Relaxed point defects in BiVO4 (I41/amd)

Each is one defect in a periodic cell, named by the atoms that it adds and removes. Nearby atoms may have rearranged, and its site needn't be the most stable one. Unless it was free, the lattice is the bulk crystal's, which may come from another functional.

O in place of one V atom (Bi8O33V7, charge -4, atomic moments summing to 0.8 μB), loosely relaxed in r2SCAN:
48
Lattice="0 7.3033 -6.4414 7.3033 0 -6.4414 -7.3033 0 -6.4414" pbc="T T T"
O 1.325 5.521 -16.455
O -1.397 5.567 -16.485
V -0.046 5.608 -15.399
O -3.751 6.784 -14.798
O 3.516 6.776 -14.812
O -0.074 4.325 -14.301
O -0.033 6.933 -14.336
V -3.692 5.452 -13.72
V 3.59 5.463 -13.714
Bi 0.076 1.849 -13.205
O -5.002 5.392 -12.621
O 2.283 5.374 -12.619
O -2.38 5.461 -12.623
O 4.913 5.544 -12.64
Bi -0.036 5.345 -12.128
O 0.286 0.381 -11.733
O -0.01 3.313 -11.693
O 3.758 3.151 -10.982
O -3.481 3.116 -10.897
Bi 3.619 5.449 -10.502
Bi -3.667 5.46 -10.49
O 1.338 5.414 -10.014
O -1.4 5.499 -10.008
O -1.537 1.13 -9.861
O -5.837 1.972 -9.342
O 1.573 1.857 -9.169
O -1.242 2.266 -9.195
Bi 3.624 1.814 -8.865
V -0.021 5.437 -8.948
Bi -3.783 1.842 -8.826
O -3.67 4.137 -8.36
O 3.681 4.15 -8.386
O 0.019 6.745 -7.89
O -0.017 4.145 -7.844
Bi 0.3 1.882 -7.476
O -2.24 1.747 -6.671
O -4.847 1.861 -6.719
O 2.531 2.033 -6.678
O 5.095 1.564 -6.573
Bi 0.009 5.657 -5.683
V -3.529 1.789 -5.605
V 3.763 1.766 -5.54
O 0.264 0.533 -5.09
O 0.132 3.211 -5.108
O 3.391 0.394 -4.579
O -3.605 0.428 -4.537
V 0.131 1.874 -4.052
O -1.273 1.81 -3.12

O in place of one Bi atom (Bi7O33V8, charge -1), loosely relaxed in r2SCAN:
48
Lattice="0 7.3033 -6.4414 7.3033 0 -6.4414 -7.3033 0 -6.4414" pbc="T T T"
O -1.348 5.618 -16.478
O 1.287 5.322 -16.236
V -0.12 5.579 -15.297
O -3.775 6.795 -14.832
O 3.586 6.797 -14.802
O -0.06 6.995 -14.457
O -0.655 4.274 -14.055
V -3.67 5.481 -13.754
V 3.655 5.462 -13.681
Bi 0.033 1.699 -13.585
O -2.142 5.671 -12.777
O -1.002 4.76 -12.727
O -4.898 5.472 -12.578
O 2.365 5.459 -12.603
O 5.017 5.461 -12.642
O 0.028 0.449 -11.585
O 0.204 3.031 -11.51
O 3.645 3.128 -10.985
O -3.557 3.155 -10.988
Bi 3.424 5.486 -10.571
V 0.075 1.779 -10.428
Bi -3.638 5.453 -10.336
O -1.469 5.459 -9.787
O 1.348 5.465 -9.841
O -1.298 1.907 -9.371
O 1.407 1.763 -9.314
O -5.925 1.932 -9.322
Bi -3.621 1.834 -8.872
Bi 3.687 1.772 -8.878
V -0.039 5.477 -8.879
O -3.704 4.121 -8.349
O 3.649 4.136 -8.32
O 0.004 4.173 -7.727
O -0.002 6.815 -7.739
Bi 0.024 1.847 -7.171
O -4.935 1.731 -6.721
O 5.022 1.722 -6.708
O -2.299 1.821 -6.732
O 2.371 1.891 -6.719
Bi -0.04 5.451 -5.663
V -3.618 1.793 -5.627
V 3.688 1.817 -5.631
O 0.088 0.607 -5.098
O -0.051 3.217 -5.087
O -3.583 0.469 -4.519
O 3.607 0.488 -4.536
V 0.039 1.868 -3.997
O -1.3 1.803 -2.894

O in place of one Bi atom (Bi7O33V8, charge -3), loosely relaxed in r2SCAN:
48
Lattice="0 7.3033 -6.4414 7.3033 0 -6.4414 -7.3033 0 -6.4414" pbc="T T T"
O 1.334 5.587 -16.451
O -1.353 5.418 -16.391
V 0 5.47 -15.326
O -3.712 6.853 -14.858
O 3.548 6.85 -14.8
O 0.182 4.001 -14.498
O -0.063 6.863 -14.348
V -3.76 5.496 -13.745
V 3.618 5.501 -13.686
Bi 0.037 1.966 -13.646
O -2.382 5.483 -12.73
O 4.98 5.482 -12.661
O 2.363 5.521 -12.571
O -5.021 5.534 -12.549
O -1.23 4.852 -12.325
O -0.051 0.422 -11.497
O 0.24 3.007 -11.541
O -3.663 3.178 -10.995
O 3.642 3.157 -10.999
Bi 3.456 5.51 -10.512
V 0.063 1.762 -10.438
Bi -3.665 5.486 -10.382
O 1.352 5.502 -9.821
O -1.516 5.54 -9.621
O -1.309 1.909 -9.372
O 1.4 1.712 -9.318
Bi -3.633 1.811 -8.874
Bi 3.677 1.815 -8.871
V -0.031 5.49 -8.815
O 3.548 4.14 -8.354
O -3.781 4.161 -8.362
O 0.029 4.143 -7.719
O 0.043 6.808 -7.683
Bi 0.022 1.674 -7.211
O -4.94 1.795 -6.747
O -2.3 1.839 -6.732
O 2.353 1.825 -6.725
O 4.999 1.866 -6.734
Bi 0.01 5.472 -5.652
V -3.628 1.829 -5.644
V 3.677 1.854 -5.642
O 0.002 0.573 -5.134
O 0.069 3.181 -5.049
O 3.697 0.521 -4.552
O -3.607 0.509 -4.544
V 0.035 1.821 -4.006
O 1.398 1.723 -2.924
O -1.321 1.793 -2.914

O in place of one Bi atom (Bi7O33V8, charge -5), loosely relaxed in r2SCAN:
48
Lattice="0 7.3033 -6.4414 7.3033 0 -6.4414 -7.3033 0 -6.4414" pbc="T T T"
O 1.315 5.636 -16.573
O -1.243 5.404 -16.467
V -0.023 5.329 -15.172
O 1.172 3.947 -14.782
O -3.457 6.831 -14.724
O 3.517 6.81 -14.677
O 0.109 6.854 -14.403
O -1.097 4.401 -14.101
Bi -0.044 2.546 -13.718
V -3.626 5.478 -13.627
V 3.66 5.458 -13.575
O -5.08 5.603 -12.786
O 4.984 5.609 -12.529
O 2.403 5.346 -12.448
O -2.557 5.482 -12.323
O -0.016 3.178 -11.499
O -0.082 0.514 -11.436
O -3.797 3.128 -10.894
O 3.611 3.134 -10.914
V -0.05 1.86 -10.425
Bi 3.515 5.476 -10.385
Bi -3.667 5.501 -10.315
O -1.444 5.565 -9.713
O 1.436 5.58 -9.714
O -1.415 1.873 -9.333
O 1.318 1.871 -9.342
Bi -3.776 1.865 -8.79
Bi 3.644 1.86 -8.787
V -0.022 5.506 -8.774
O 3.544 4.102 -8.292
O -3.424 4.107 -8.206
O -0.03 4.103 -7.751
O -0.067 6.796 -7.674
Bi -0.05 1.712 -7.231
O -4.997 1.808 -6.667
O 2.25 1.768 -6.684
O 4.873 1.899 -6.663
O -2.359 1.835 -6.647
V -3.685 1.809 -5.571
V 3.565 1.818 -5.575
Bi 0.035 5.555 -5.497
O -0.217 0.519 -5.182
O 0.118 3.111 -5.083
O -3.679 0.494 -4.46
O 3.658 0.478 -4.512
V -0.022 1.746 -4.048
O 1.369 1.473 -3.076
O -1.36 1.928 -2.923

O in place of one Bi atom (Bi7O33V8, charge -2, atomic moments summing to 0.9 μB), loosely relaxed in r2SCAN:
48
Lattice="0 7.3033 -6.4414 7.3033 0 -6.4414 -7.3033 0 -6.4414" pbc="T T T"
O 1.331 5.49 -16.436
O -1.31 5.481 -16.267
V 0.05 5.642 -15.302
O -3.685 6.826 -14.787
O 3.645 6.814 -14.774
O 0.153 7.188 -14.672
O 0.453 3.984 -14.314
V -3.72 5.484 -13.695
V 3.659 5.475 -13.672
Bi -0.04 1.61 -13.516
O -0.198 4.841 -13.503
O 5 5.438 -12.597
O -5.079 5.47 -12.634
O -2.467 5.531 -12.57
O 2.38 5.519 -12.565
O -0.019 0.457 -11.516
O -0.076 3.048 -11.529
O -3.699 3.15 -10.962
O 3.594 3.151 -10.971
Bi -3.545 5.476 -10.486
Bi 3.456 5.477 -10.507
V -0.04 1.837 -10.393
O -1.427 5.42 -9.779
O 1.369 5.462 -9.799
O 1.333 2.031 -9.363
O -1.402 1.94 -9.322
Bi -3.693 1.827 -8.831
Bi 3.609 1.842 -8.826
V -0.028 5.443 -8.843
O -3.732 4.121 -8.317
O 3.663 4.119 -8.324
O -0.013 4.15 -7.686
O -0.04 6.768 -7.694
Bi -0.044 1.842 -7.143
O -5.039 1.748 -6.679
O -2.386 1.832 -6.7
O 2.276 1.835 -6.702
O 4.93 1.772 -6.676
V -3.703 1.809 -5.598
V 3.595 1.816 -5.6
Bi 0.007 5.415 -5.604
O -0.091 0.572 -5.089
O -0.01 3.182 -5.028
O -3.667 0.497 -4.498
O 3.596 0.492 -4.508
V -0.046 1.814 -3.958
O 1.305 1.73 -2.879
O -1.391 1.839 -2.859

O in place of one Bi atom (Bi7O33V8, charge -4, atomic moments summing to 0.9 μB), loosely relaxed in r2SCAN:
48
Lattice="0 7.3033 -6.4414 7.3033 0 -6.4414 -7.3033 0 -6.4414" pbc="T T T"
O 1.28 5.582 -16.495
O -1.314 5.411 -16.423
V -0.025 5.399 -15.238
O 3.545 6.848 -14.722
O -3.573 6.855 -14.733
O 1.044 3.964 -14.639
O 0.012 6.887 -14.426
O -0.918 4.293 -14.047
Bi -0.056 2.293 -13.669
V -3.691 5.51 -13.628
V 3.631 5.496 -13.619
O 4.976 5.542 -12.579
O -5.08 5.569 -12.644
O 2.383 5.464 -12.481
O -2.507 5.515 -12.44
O -0.005 3.105 -11.514
O -0.057 0.467 -11.423
O -3.733 3.158 -10.931
O 3.606 3.168 -10.927
V -0.026 1.821 -10.41
Bi -3.617 5.509 -10.384
Bi 3.488 5.493 -10.421
O -1.47 5.529 -9.717
O 1.4 5.525 -9.715
O -1.387 1.875 -9.319
O 1.34 1.864 -9.326
Bi -3.714 1.84 -8.808
Bi 3.646 1.861 -8.798
V -0.042 5.488 -8.778
O -3.594 4.145 -8.275
O 3.582 4.137 -8.272
O -0.046 4.115 -7.713
O -0.058 6.783 -7.668
Bi -0.038 1.738 -7.203
O -4.985 1.813 -6.672
O 2.285 1.791 -6.682
O -2.348 1.874 -6.67
O 4.921 1.87 -6.678
V -3.671 1.843 -5.582
V 3.606 1.834 -5.585
Bi -0.003 5.523 -5.542
O -0.174 0.537 -5.161
O 0.111 3.138 -5.066
O -3.647 0.525 -4.476
O 3.683 0.504 -4.504
V 0.002 1.768 -4.028
O 1.387 1.534 -3.033
O -1.336 1.901 -2.903

V in place of one O atom (Bi8O31V9, charge +1, atomic moments summing to 1.7 μB), loosely relaxed in r2SCAN:
48
Lattice="0 7.3033 -6.4414 7.3033 0 -6.4414 -7.3033 0 -6.4414" pbc="T T T"
O -1.377 5.543 -16.335
O 1.241 5.175 -16.232
V -0.109 5.346 -15.182
O 3.557 6.818 -14.759
O -3.705 6.847 -14.726
O 0.069 6.712 -14.15
O -0.398 4.062 -14.016
Bi 0.154 1.658 -13.758
V 3.647 5.488 -13.675
V -3.754 5.517 -13.643
O -2.384 5.399 -12.559
O 4.952 5.543 -12.555
O 2.322 5.436 -12.546
O -5.066 5.52 -12.525
V -1.73 3.486 -12.403
Bi 0.188 5.698 -11.984
O 0.149 0.477 -11.601
O -3.317 3.218 -11.145
O 3.817 3.159 -10.982
V -0.027 1.809 -10.543
Bi -3.757 5.459 -10.376
Bi 3.677 5.495 -10.424
O -1.405 5.525 -9.913
O 1.271 5.542 -9.92
O 1.363 2.187 -9.621
O -1.28 1.702 -9.369
Bi -3.546 1.792 -8.85
Bi 3.65 1.86 -8.929
V -0.082 5.462 -8.834
O -3.596 4.172 -8.327
O 3.577 4.173 -8.266
O -0.093 4.133 -7.746
O -0.077 6.746 -7.688
Bi 0.018 1.882 -7.298
O 2.337 1.872 -6.863
O 5.07 1.75 -6.819
O -2.245 1.777 -6.75
O -4.898 1.905 -6.724
V 3.603 1.683 -5.681
V -3.565 1.83 -5.634
Bi -0.052 5.45 -5.581
O 0.116 0.533 -5.183
O -0.006 3.151 -5.21
O -3.629 0.493 -4.549
O 3.681 0.454 -4.428
V 0.069 1.868 -4.063
O -1.241 1.799 -2.986
O 1.429 1.901 -3.019

V in place of one O atom (Bi8O31V9, charge +3, atomic moments summing to 3.5 μB), loosely relaxed in r2SCAN:
48
Lattice="0 7.3033 -6.4414 7.3033 0 -6.4414 -7.3033 0 -6.4414" pbc="T T T"
O -1.365 5.624 -16.355
O 1.249 5.23 -16.233
V -0.108 5.388 -15.212
O 3.625 6.819 -14.789
O -3.815 6.893 -14.825
O -0.441 4.063 -14.076
O 0.067 6.715 -14.113
Bi 0.183 1.572 -13.861
V 3.644 5.5 -13.671
V -3.786 5.691 -13.593
V -2.177 3.73 -13.017
O 2.322 5.517 -12.544
O 4.949 5.544 -12.548
O -5.078 5.65 -12.488
O -2.383 5.707 -12.521
Bi 0.136 5.694 -12.012
O 0.087 0.524 -11.663
O -3.362 3.302 -11.417
O 3.759 3.168 -10.96
Bi 3.682 5.547 -10.488
V 0.052 1.667 -10.396
Bi -3.705 5.523 -10.356
O -1.36 5.435 -9.928
O 1.299 5.358 -9.943
O 1.408 1.86 -9.379
O -1.283 1.732 -9.34
Bi 3.675 1.749 -8.949
Bi -3.561 1.801 -8.754
V -0.033 5.385 -8.85
O -3.615 4.18 -8.312
O 3.792 4.159 -7.985
O 0.031 6.728 -7.752
O -0.053 4.105 -7.706
Bi 0.031 1.839 -7.239
O 5.082 1.745 -6.819
O 2.362 1.69 -6.746
O -2.276 1.757 -6.726
O -4.911 1.878 -6.713
V 3.681 1.707 -5.689
V -3.586 1.844 -5.604
Bi -0.053 5.439 -5.582
O 0.172 0.488 -5.155
O -0.023 3.131 -5.148
O -3.65 0.518 -4.489
O 3.711 0.519 -4.443
V 0.076 1.829 -4.047
O -1.241 1.695 -2.982
O 1.408 1.868 -2.949

V in place of one O atom (Bi8O31V9, charge +5, atomic moments summing to 1.7 μB), loosely relaxed in r2SCAN:
48
Lattice="0 7.3033 -6.4414 7.3033 0 -6.4414 -7.3033 0 -6.4414" pbc="T T T"
O -1.381 5.605 -16.326
O 1.232 5.225 -16.178
V -0.131 5.383 -15.199
O 3.632 6.794 -14.806
O -3.912 6.91 -14.827
O 0.029 6.684 -14.123
O -0.592 4.022 -13.952
Bi 0.234 1.513 -13.859
V 3.624 5.483 -13.67
V -3.873 5.75 -13.606
V -2.196 3.811 -13.161
O -2.42 5.661 -12.604
O 2.313 5.511 -12.528
O 4.926 5.506 -12.548
O -5.119 5.731 -12.495
Bi 0.15 5.733 -11.909
O 0.047 0.537 -11.677
O -3.161 3.343 -11.573
O 3.741 3.16 -10.95
Bi 3.646 5.515 -10.545
V 0.069 1.658 -10.384
Bi -3.694 5.542 -10.323
O -1.389 5.442 -9.936
O 1.282 5.363 -9.918
O 1.434 1.778 -9.354
O -1.259 1.749 -9.318
Bi 3.673 1.714 -8.997
V -0.071 5.367 -8.831
Bi -3.535 1.843 -8.726
O -3.643 4.169 -8.321
O 3.761 4.135 -7.919
O -0.078 4.093 -7.695
O -0.02 6.7 -7.732
Bi 0.039 1.837 -7.237
O 5.106 1.856 -6.863
O 2.422 1.671 -6.676
O -2.251 1.785 -6.731
O -4.871 1.856 -6.722
V 3.762 1.687 -5.7
V -3.557 1.841 -5.609
Bi -0.101 5.431 -5.573
O 0.199 0.504 -5.156
O 0.012 3.145 -5.149
O -3.589 0.497 -4.498
O 3.778 0.506 -4.491
V 0.111 1.848 -4.04
O -1.212 1.723 -2.985
O 1.45 1.886 -2.945

V in place of one O atom (Bi8O31V9, charge -1), loosely relaxed in r2SCAN:
48
Lattice="0 7.3033 -6.4414 7.3033 0 -6.4414 -7.3033 0 -6.4414" pbc="T T T"
O -1.396 5.523 -16.379
O 1.249 5.171 -16.245
V -0.126 5.36 -15.191
O -3.632 6.821 -14.7
O 3.46 6.796 -14.748
O 0.02 6.752 -14.229
O -0.498 4.093 -14.027
V 3.632 5.454 -13.663
Bi 0.181 1.702 -13.638
V -3.705 5.472 -13.625
O 2.313 5.275 -12.561
O -2.357 5.247 -12.519
O -5.035 5.494 -12.516
O 4.937 5.573 -12.542
V -1.66 3.342 -12.304
Bi 0.158 5.514 -11.904
O 0.139 0.501 -11.593
O -3.241 3.223 -11.094
O 3.848 3.159 -10.972
V -0.129 1.958 -10.626
Bi -3.764 5.487 -10.358
Bi 3.689 5.492 -10.428
O 1.278 5.542 -9.882
O -1.439 5.645 -9.863
O 1.305 2.273 -9.599
O -1.322 1.719 -9.373
Bi -3.552 1.782 -8.878
Bi 3.592 1.881 -8.933
V -0.102 5.466 -8.807
O -3.553 4.155 -8.344
O 3.582 4.159 -8.299
O -0.161 4.124 -7.733
O -0.065 6.717 -7.648
Bi 0.061 1.857 -7.37
O 5.073 1.777 -6.908
O -2.227 1.777 -6.773
O 2.407 1.905 -6.816
O -4.864 1.962 -6.707
V 3.72 1.743 -5.673
V -3.525 1.837 -5.643
Bi -0.042 5.473 -5.56
O 0.054 0.545 -5.198
O -0.014 3.178 -5.239
O -3.634 0.483 -4.577
O 3.713 0.466 -4.476
V 0.055 1.875 -4.096
O 1.459 1.931 -3.095
O -1.265 1.825 -3.017

V in place of one O atom (Bi8O31V9, charge +2, atomic moments summing to 2.6 μB), loosely relaxed in r2SCAN:
48
Lattice="0 7.3033 -6.4414 7.3033 0 -6.4414 -7.3033 0 -6.4414" pbc="T T T"
O -1.354 5.611 -16.348
O 1.265 5.216 -16.242
V -0.088 5.394 -15.2
O -3.727 6.847 -14.765
O 3.567 6.794 -14.78
O -0.402 4.082 -14.062
O 0.095 6.738 -14.147
Bi 0.194 1.638 -13.793
V 3.656 5.472 -13.672
V -3.729 5.555 -13.627
V -1.832 3.531 -12.634
O 4.963 5.539 -12.554
O 2.335 5.412 -12.546
O -5.036 5.548 -12.523
O -2.35 5.507 -12.542
Bi 0.177 5.7 -11.967
O 0.135 0.52 -11.613
O -3.354 3.2 -11.265
O 3.805 3.141 -10.968
V -0.029 1.815 -10.51
Bi -3.726 5.504 -10.353
Bi 3.691 5.497 -10.448
O 1.302 5.485 -9.923
O -1.373 5.552 -9.9
O 1.362 2.149 -9.568
O -1.307 1.731 -9.359
Bi 3.632 1.811 -8.937
Bi -3.57 1.782 -8.817
V -0.047 5.455 -8.831
O -3.571 4.153 -8.325
O 3.696 4.147 -8.154
O -0.084 4.135 -7.737
O 0.008 6.75 -7.689
Bi -0.002 1.875 -7.277
O 5.023 1.662 -6.803
O 2.327 1.768 -6.773
O -2.274 1.74 -6.746
O -4.9 1.891 -6.735
V 3.636 1.691 -5.686
V -3.58 1.821 -5.622
Bi -0.035 5.462 -5.572
O 0.091 0.533 -5.166
O -0.06 3.158 -5.185
O -3.665 0.496 -4.515
O 3.611 0.461 -4.476
V 0.031 1.868 -4.052
O -1.281 1.769 -2.97
O 1.39 1.902 -2.992

V in place of one O atom (Bi8O31V9, charge +4, atomic moments summing to 1 μB), loosely relaxed in r2SCAN:
48
Lattice="0 7.3033 -6.4414 7.3033 0 -6.4414 -7.3033 0 -6.4414" pbc="T T T"
O -1.366 5.5 -16.289
O 1.254 5.152 -16.157
V -0.105 5.3 -15.149
O 3.626 6.819 -14.776
O -3.795 6.894 -14.763
O 0.076 6.669 -14.129
Bi 0.248 1.552 -13.901
O -0.406 3.999 -13.901
V 3.666 5.493 -13.662
V -3.874 5.569 -13.689
V -1.849 3.684 -12.584
O -2.432 5.433 -12.631
O 2.35 5.479 -12.521
O 4.964 5.51 -12.546
O -5.118 5.589 -12.541
Bi 0.259 5.76 -11.975
O 0.138 0.568 -11.657
O -3.274 3.212 -11.246
O 3.791 3.158 -10.966
V 0.029 1.767 -10.465
Bi 3.674 5.472 -10.43
Bi -3.762 5.559 -10.29
O -1.405 5.374 -9.976
O 1.273 5.497 -9.924
O 1.416 2.056 -9.512
O -1.251 1.636 -9.342
Bi 3.653 1.863 -8.979
V -0.101 5.39 -8.863
Bi -3.526 1.83 -8.775
O -3.602 4.173 -8.313
O 3.468 4.212 -8.282
O -0.081 4.102 -7.734
O -0.128 6.712 -7.746
Bi 0.022 1.863 -7.287
O -4.865 1.892 -6.758
O 5.095 1.92 -6.756
O -2.247 1.778 -6.746
O 2.366 1.788 -6.724
V 3.667 1.72 -5.67
V -3.561 1.835 -5.629
Bi -0.086 5.443 -5.584
O 0.124 0.553 -5.192
O -0.008 3.172 -5.199
O -3.626 0.52 -4.506
O 3.643 0.479 -4.538
V 0.078 1.889 -4.075
O -1.228 1.799 -2.99
O 1.434 1.871 -2.999

V in place of one Bi atom (Bi7O32V9, charge +2), loosely relaxed in r2SCAN:
48
Lattice="0 7.3033 -6.4414 7.3033 0 -6.4414 -7.3033 0 -6.4414" pbc="T T T"
V -0.014 5.464 -15.512
O -3.255 6.779 -14.678
O 3.236 6.784 -14.708
O -0.034 4.072 -14.591
O -0.032 6.864 -14.597
Bi 0 1.854 -13.778
V -3.095 5.471 -13.599
V 3.041 5.477 -13.628
O -4.445 5.459 -12.563
O -1.535 5.482 -12.596
O 1.455 5.482 -12.649
O 4.355 5.469 -12.568
V -0.012 5.495 -11.656
O 0.012 0.796 -11.576
O -0.01 3.615 -11.435
O -3.624 3.15 -10.926
O 3.637 3.154 -10.916
V 0.004 2.099 -10.481
Bi 3.768 5.474 -10.352
Bi -3.739 5.477 -10.344
O 5.991 5.464 -10.294
O -5.964 5.453 -10.232
O -1.275 5.496 -9.954
O 1.276 5.501 -10
O -1.316 2.009 -9.379
O 1.324 2.014 -9.383
Bi -3.644 1.828 -8.836
Bi 3.65 1.826 -8.839
V 0.018 5.483 -8.821
O -4.067 4.171 -8.266
O 4.052 4.169 -8.246
O 0.036 4.144 -7.725
O 0.026 6.791 -7.697
Bi -0.002 1.759 -7.36
O -4.977 1.821 -6.701
O 2.332 1.838 -6.7
O 4.987 1.799 -6.708
O -2.321 1.852 -6.705
Bi 0.082 5.39 -5.659
V -3.649 1.83 -5.599
V 3.662 1.818 -5.6
O 0.008 2.916 -5.143
O -0.01 0.071 -5.016
O -3.628 0.494 -4.491
O 3.649 0.492 -4.477
V 0.004 1.588 -4.054
O -1.312 1.643 -2.959
O 1.32 1.646 -2.962

V in place of one Bi atom (Bi7O32V9, charge +1, atomic moments summing to 0.9 μB), loosely relaxed in r2SCAN:
48
Lattice="0 7.3033 -6.4414 7.3033 0 -6.4414 -7.3033 0 -6.4414" pbc="T T T"
V -0.017 5.463 -15.466
O -3.306 6.78 -14.67
O 3.276 6.784 -14.711
O -0.049 4.086 -14.526
O -0.052 6.858 -14.54
Bi 0 1.863 -13.727
V -3.174 5.469 -13.576
V 3.084 5.475 -13.614
O 1.578 5.494 -12.614
O 4.413 5.459 -12.561
O -4.556 5.451 -12.543
O -1.707 5.482 -12.541
V -0.019 5.496 -11.678
O 0.017 0.744 -11.582
O -0.013 3.493 -11.537
O -3.622 3.147 -10.937
O 3.636 3.152 -10.92
V 0.004 2.071 -10.5
Bi 3.771 5.474 -10.36
Bi -3.717 5.475 -10.347
O 6.005 5.452 -10.256
O -5.957 5.445 -10.171
O -1.249 5.509 -9.983
O 1.277 5.509 -10.031
O -1.321 1.999 -9.386
O 1.332 1.998 -9.395
Bi -3.643 1.829 -8.846
Bi 3.643 1.823 -8.84
V 0.037 5.493 -8.834
O -4.038 4.164 -8.269
O 4.001 4.162 -8.234
O 0.057 4.15 -7.748
O 0.051 6.8 -7.724
Bi -0.004 1.738 -7.33
O -4.975 1.818 -6.703
O 2.335 1.839 -6.7
O 4.987 1.781 -6.711
O -2.321 1.861 -6.704
V -3.649 1.83 -5.602
V 3.665 1.811 -5.603
Bi 0.142 5.344 -5.646
O 0.026 2.999 -5.154
O -0.02 0.216 -5.124
O -3.634 0.492 -4.499
O 3.652 0.487 -4.482
V 0.006 1.631 -4.073
O -1.317 1.665 -2.981
O 1.327 1.662 -2.977

Bi in place of one O atom (Bi9O31V8, charge +1), loosely relaxed in r2SCAN:
48
Lattice="0 7.3033 -6.4414 7.3033 0 -6.4414 -7.3033 0 -6.4414" pbc="T T T"
O 1.465 5.545 -16.468
O -1.176 5.472 -16.386
V 0.168 5.463 -15.333
O -3.778 6.882 -14.846
O 3.835 6.872 -14.846
O 0.266 4.134 -14.28
O 0.271 6.803 -14.215
Bi 0.029 1.731 -13.755
V 3.864 5.523 -13.767
V -3.545 5.591 -13.728
O -2.158 5.774 -12.767
O 5.179 5.477 -12.662
O -4.828 5.542 -12.578
O 2.555 5.528 -12.63
Bi 0.361 5.709 -12.225
O -0.071 0.407 -11.724
Bi -1.401 3.398 -11.348
O -4.363 3.137 -11.108
O 3.505 3.21 -10.95
Bi 3.782 5.503 -10.486
Bi -3.677 5.62 -10.487
V -0.206 1.296 -10.248
O 1.516 5.42 -10.043
O -1.128 5.382 -9.935
O 1.136 1.915 -9.421
O 5.836 1.859 -9.344
O -1.464 1.104 -9.093
Bi -3.783 1.775 -8.854
Bi 3.554 1.93 -8.858
V 0.227 5.426 -8.891
O -3.52 4.219 -8.428
O 3.789 4.231 -8.366
O 0.209 4.114 -7.763
O 0.179 6.769 -7.822
Bi -0.128 1.825 -7.204
O 2.133 1.556 -6.869
O -5.097 1.887 -6.791
O -2.469 1.921 -6.66
O 4.761 2.075 -6.576
Bi 0.12 5.419 -5.71
V 3.299 1.806 -5.629
V -3.804 1.897 -5.617
O -0.161 0.533 -5.118
O -0.104 3.156 -5.09
O 3.504 0.528 -4.482
O -3.811 0.571 -4.516
V -0.143 1.844 -3.996
O 1.192 1.727 -2.896

Bi in place of one O atom (Bi9O31V8, charge +3), loosely relaxed in r2SCAN:
48
Lattice="0 7.3033 -6.4414 7.3033 0 -6.4414 -7.3033 0 -6.4414" pbc="T T T"
O -1.191 5.591 -16.388
V 0.124 5.426 -15.308
O -3.701 6.88 -14.799
O 3.798 6.876 -14.838
O 0.295 6.836 -14.262
O 0.068 4.148 -14.18
Bi 0.019 1.553 -13.924
V 3.82 5.546 -13.724
V -3.564 5.576 -13.672
O 5.132 5.486 -12.617
O 2.502 5.614 -12.592
O -2.207 5.684 -12.635
O -4.866 5.535 -12.54
Bi 0.358 5.831 -12.292
O -0.004 0.469 -11.795
Bi -1.325 3.334 -11.503
O -3.444 3.163 -11.002
O 3.506 3.228 -10.931
Bi 3.762 5.514 -10.432
Bi -3.714 5.702 -10.438
V -0.135 1.197 -10.227
O -1.232 4.989 -9.964
O -5.874 5.35 -9.994
O 1.43 5.427 -10.046
O 1.178 1.882 -9.411
O -1.526 1.41 -9.239
Bi 3.531 1.965 -8.877
V 0.138 5.322 -8.937
Bi -3.751 1.828 -8.727
O -3.574 4.212 -8.331
O 3.801 4.219 -8.311
O -0.006 6.728 -7.957
O 0.304 4.119 -7.73
Bi -0.135 1.921 -7.219
O -5.145 1.925 -6.753
O -2.503 1.895 -6.688
O 2.144 1.896 -6.725
O 4.854 1.762 -6.615
Bi 0.087 5.44 -5.686
V 3.441 1.765 -5.629
V -3.835 1.921 -5.609
O -0.134 0.556 -5.194
O -0.179 3.191 -5.143
O 3.376 0.499 -4.519
O -3.871 0.601 -4.508
V -0.159 1.869 -4.062
O -1.47 1.808 -2.961
O 1.192 1.818 -2.994

Bi in place of one O atom (Bi9O31V8, charge +5), loosely relaxed in r2SCAN:
48
Lattice="0 7.3033 -6.4414 7.3033 0 -6.4414 -7.3033 0 -6.4414" pbc="T T T"
O 1.252 5.292 -16.323
O -1.347 5.487 -16.314
V -0.061 5.381 -15.206
O -3.679 6.818 -14.751
O 3.786 6.818 -14.798
O 0.118 6.807 -14.22
Bi 0.141 1.59 -13.978
O -0.146 4.117 -13.985
V -3.778 5.494 -13.684
V 3.777 5.475 -13.699
O -2.351 5.368 -12.6
O 5.059 5.357 -12.582
O 2.47 5.599 -12.555
O -5.039 5.602 -12.533
Bi 0.421 5.939 -12.185
Bi -1.59 3.62 -11.803
O 0.139 0.567 -11.625
O -3.557 3.157 -11.068
O 3.551 3.142 -10.962
V 0.171 1.709 -10.414
Bi 3.704 5.446 -10.425
Bi -3.903 5.652 -10.336
O -1.35 5.077 -10.044
O 1.314 5.529 -10.01
O -1.246 1.802 -9.527
O 1.413 1.621 -9.317
Bi 3.726 1.844 -8.901
V -0.023 5.388 -8.939
Bi -3.664 1.824 -8.747
O -3.688 4.154 -8.326
O 3.473 4.154 -8.287
O -0.176 6.752 -7.887
O 0.187 4.134 -7.807
Bi -0.052 1.922 -7.232
O -4.99 1.807 -6.774
O -2.348 1.876 -6.752
O 2.214 1.703 -6.722
O 4.943 1.852 -6.661
V 3.505 1.689 -5.649
V -3.667 1.84 -5.64
Bi -0.014 5.459 -5.631
O -0.025 0.646 -5.179
O -0.022 3.238 -5.211
O 3.532 0.442 -4.525
O -3.635 0.532 -4.522
V 0.011 1.967 -4.073
O -1.298 1.932 -2.974
O 1.358 1.884 -2.984
